Relaxed surfaces of BaNi3Si2 (P63/mmc)

Miller indices refer to the conventional cell with roughly a = 4.0 Å, c = 14.9 Å. A slab's termination, or an adsorbate's site, needn't be the most stable one. Unless it was free, the lattice is the bulk crystal's, which may come from another functional.

A (11-20) slab with CO added as an adsorbate (8 Ba, 1 C, 24 Ni, 1 O and 16 Si atoms), relaxed in RPBE with the first 24 atoms held:
50
Lattice="6.9733 0 0 0 15.0466 0 0 0 21.839" pbc="T T F"
Ba 0.104 3.762 6.174
Ba 6.87 11.285 6.174
Ni 2.487 1.046 6.685
Si 4.789 1.178 6.715
Si 4.789 6.345 6.715
Ni 2.487 6.477 6.685
Ni 4.486 8.57 6.685
Si 2.184 8.701 6.715
Si 2.184 13.869 6.715
Ni 4.486 14 6.685
Ni 0 0 6.836
Ni 0 7.523 6.836
Si 1.192 1.179 8.597
Ba 3.561 3.762 8.58
Si 1.192 6.344 8.597
Si 5.782 8.702 8.597
Ba 3.412 11.285 8.58
Si 5.782 13.868 8.597
Ni 5.836 1.245 8.732
Ni 5.836 6.278 8.732
Ni 1.137 8.768 8.732
Ni 1.137 13.801 8.732
Ni 3.487 0 8.775
Ni 3.487 7.523 8.775
Ni 2.351 6.286 10.612
Ni 6.969 7.519 10.564
Ni 4.634 8.786 10.604
Ni 4.643 13.858 10.625
Ni 0.014 15.03 10.608
Ni 2.341 1.194 10.66
Si 4.645 1.243 10.722
Ba 0.035 3.836 10.685
Si 4.689 6.364 10.746
Si 2.319 8.698 10.73
Si 2.304 13.887 10.682
Ba 6.927 11.267 10.776
Si 1.024 1.329 12.468
Ni 3.517 7.485 12.507
Ni 1.06 8.498 12.646
Si 5.737 8.605 12.576
Si 5.74 13.799 12.625
Ni 3.453 14.79 12.645
Ni 5.781 0.993 12.658
Si 1.353 6.271 12.658
Ni 6.02 6.385 12.662
Ni 1.093 14.097 12.743
Ba 3.572 3.657 13.178
Ba 3.446 11.001 13.314
C 2.497 13.898 13.994
O 2.687 13.281 15.017

A (11-20) slab with CO added as an adsorbate (8 Ba, 1 C, 24 Ni, 1 O and 16 Si atoms), relaxed in RPBE with the first 24 atoms held:
50
Lattice="6.9733 0 0 0 15.0466 0 0 0 21.839" pbc="T T F"
Ba 0.104 3.762 6.174
Ba 6.87 11.285 6.174
Ni 2.487 1.046 6.685
Si 4.789 1.178 6.715
Si 4.789 6.345 6.715
Ni 2.487 6.477 6.685
Ni 4.486 8.57 6.685
Si 2.184 8.701 6.715
Si 2.184 13.869 6.715
Ni 4.486 14 6.685
Ni 0 0 6.836
Ni 0 7.523 6.836
Si 1.192 1.179 8.597
Ba 3.561 3.762 8.58
Si 1.192 6.344 8.597
Si 5.782 8.702 8.597
Ba 3.412 11.285 8.58
Si 5.782 13.868 8.597
Ni 5.836 1.245 8.732
Ni 5.836 6.278 8.732
Ni 1.137 8.768 8.732
Ni 1.137 13.801 8.732
Ni 3.487 0 8.775
Ni 3.487 7.523 8.775
Ni 2.342 1.266 10.598
Ni 2.408 6.205 10.587
Ni 6.963 7.47 10.641
Ni 4.607 8.832 10.575
Ni 4.62 13.813 10.609
Ni 0.002 15.045 10.564
Si 4.663 1.186 10.727
Si 4.714 6.431 10.734
Si 2.282 8.68 10.737
Ba 6.916 11.322 10.726
Si 2.285 13.888 10.744
Ba 0.058 3.783 10.787
Ni 3.539 7.599 12.478
Si 5.72 8.771 12.537
Ni 3.464 15.039 12.5
Ni 5.931 1.018 12.641
Si 1.254 1.128 12.581
Si 1.402 6.506 12.561
Si 5.638 13.838 12.641
Ni 1.022 8.703 12.664
Ni 0.967 13.954 12.659
Ni 6.048 6.479 12.791
Ba 3.532 3.559 13.21
Ba 3.368 11.278 13.199
C 5.635 5.612 14.238
O 5.33 5.031 15.225

A (11-20) slab (8 Ba, 24 Ni and 16 Si atoms), relaxed in RPBE with the first 24 atoms held:
48
Lattice="6.9733 0 0 0 15.0466 0 0 0 21.839" pbc="T T F"
Ba 0.104 3.762 6.174
Ba 6.87 11.285 6.174
Ni 2.487 1.046 6.685
Si 4.789 1.178 6.715
Si 4.789 6.345 6.715
Ni 2.487 6.477 6.685
Ni 4.486 8.57 6.685
Si 2.184 8.701 6.715
Si 2.184 13.869 6.715
Ni 4.486 14 6.685
Ni 0 0 6.836
Ni 0 7.523 6.836
Si 1.192 1.179 8.597
Ba 3.561 3.762 8.58
Si 1.192 6.344 8.597
Si 5.782 8.702 8.597
Ba 3.412 11.285 8.58
Si 5.782 13.868 8.597
Ni 5.836 1.245 8.732
Ni 5.836 6.278 8.732
Ni 1.137 8.768 8.732
Ni 1.137 13.801 8.732
Ni 3.487 0 8.775
Ni 3.487 7.523 8.775
Ni 2.345 1.249 10.605
Ni 2.353 6.276 10.607
Ni 6.971 7.523 10.568
Ni 4.623 8.779 10.604
Ni 4.618 13.797 10.607
Ni 0.001 15.044 10.562
Si 4.671 1.172 10.734
Si 4.685 6.351 10.743
Si 2.298 8.697 10.738
Si 2.288 13.872 10.745
Ba 0.071 3.759 10.753
Ba 6.901 11.284 10.754
Ni 3.494 7.519 12.502
Ni 3.479 15.041 12.504
Ni 5.963 1.03 12.647
Si 1.293 1.159 12.612
Si 1.311 6.331 12.624
Si 5.684 8.678 12.606
Si 5.657 13.847 12.626
Ni 5.983 6.451 12.662
Ni 1.011 8.561 12.654
Ni 0.984 13.982 12.658
Ba 3.588 3.748 13.157
Ba 3.384 11.261 13.16
